Relaxed structures from a DFT study of the aqueous cleavage of the Si-Cl bond of Si(SiH3)3-Cl (a cluster model of silicon after a halogen's etch) by HO2⁻ (keeping its O-O bond); 3 further explicit waters

They can include metastable forms and fragments. Learned potentials proposed many of the starting structures.

The products' complex (1 Cl, 16 H, 5 O and 4 Si atoms, charge -1, singlet), relaxed in B3LYP-D4 in a continuum of water:
26
pbc="F F F"
Si 2.505 -0.132 2.336
Si 1.009 -0.907 0.696
Si 2.085 -1.274 -1.365
Si -0.156 -2.821 1.41
Cl -3.48 2.472 -2.006
O -0.271 0.215 0.501
O 0.26 1.49 0.04
O -0.55 1.529 -2.458
O -1.919 3.255 0.684
O -2.92 -0.255 -0.439
H 1.771 0.204 3.585
H 3.487 -1.21 2.627
H 3.24 1.071 1.868
H 2.898 -0.098 -1.769
H 2.981 -2.452 -1.227
H 1.077 -1.55 -2.423
H -1.113 -3.269 0.366
H 0.836 -3.899 1.657
H -0.898 -2.544 2.667
H -0.588 0.631 -2.825
H -0.025 1.494 -0.93
H -1.495 1.821 -2.4
H -2.444 3.066 -0.124
H -1.128 2.69 0.579
H -3.153 0.565 -0.925
H -2.009 -0.093 -0.125

An intermediate (1 Cl, 16 H, 5 O and 4 Si atoms, charge -1, singlet), relaxed in B3LYP-D4 in a continuum of water:
26
pbc="F F F"
Si -2.392 -0.433 0.69
Si -0.602 -0.171 -0.795
Si 0.592 -2.114 -1.331
Si -0.887 1.365 -2.537
Cl -2.446 -1.496 -2.384
O 0.673 0.566 0.198
O 0.253 1.881 0.662
O 1.601 -0.779 2.458
O 3.087 1.068 -1.083
O 0.248 1.451 3.34
H -2.065 0.126 2.035
H -2.714 -1.87 0.894
H -3.613 0.268 0.216
H 0.794 -2.233 -2.798
H -0.106 -3.328 -0.836
H 1.948 -2.105 -0.704
H -0.01 2.558 -2.347
H -0.521 0.769 -3.848
H -2.286 1.861 -2.613
H 0.216 1.753 1.652
H 1.125 -1.622 2.518
H 1.331 -0.399 1.592
H 2.242 0.884 -0.616
H 3.483 0.193 -1.212
H 0.706 0.583 3.244
H -0.658 1.225 3.604

The reactants' complex (1 Cl, 16 H, 5 O and 4 Si atoms, charge -1, singlet), relaxed in B3LYP-D4 in a continuum of water:
26
pbc="F F F"
Si -0.741 -0.569 -1.939
Si -1.955 0.765 -0.435
Si -1.157 2.957 -0.171
Si -2.486 -0.333 1.578
Cl -3.884 1.013 -1.392
O 0.816 0.05 1.925
O 0.503 0.683 0.67
O 1.259 -2.424 1.133
O 3.064 -1.891 -0.577
O 2.8 0.614 -0.533
H -0.368 -1.859 -1.305
H -1.577 -0.864 -3.134
H 0.492 0.121 -2.393
H 0.151 3.136 -0.849
H -2.121 3.916 -0.777
H -1.014 3.297 1.267
H -3.945 -0.619 1.585
H -1.761 -1.623 1.696
H -2.175 0.515 2.757
H 1.403 0.725 0.198
H 0.478 -2.747 0.66
H 0.937 -0.916 1.659
H 2.839 -2.22 -1.459
H 1.978 -2.253 0.397
H 3.519 0.957 0.019
H 2.945 -0.431 -0.578

An intermediate (1 Cl, 16 H, 5 O and 4 Si atoms, charge -1, singlet), relaxed in B3LYP-D4 in a continuum of water:
26
pbc="F F F"
Si -1.737 0.628 -2.204
Si -0.508 1.13 -0.284
Si 1.291 2.618 -0.492
Si -1.408 0.789 1.847
Cl -1.938 3.236 -0.244
O -0.254 -1.622 -0.198
O 0.571 -0.424 -0.368
O 0.434 -3.05 -2.307
O 0.713 -2.843 1.94
O 2.403 -0.792 1.393
H -1.237 -0.581 -2.915
H -1.668 1.763 -3.162
H -3.164 0.397 -1.858
H 1.337 3.538 0.674
H 1.148 3.425 -1.731
H 2.603 1.912 -0.56
H -1.174 1.989 2.692
H -2.876 0.561 1.761
H -0.808 -0.373 2.558
H 1.333 -0.508 0.32
H 0.032 -2.591 -3.059
H 0.165 -2.5 -1.508
H 0.126 -2.649 2.686
H 0.274 -2.409 1.144
H 2.405 -0.087 2.06
H 1.935 -1.557 1.815
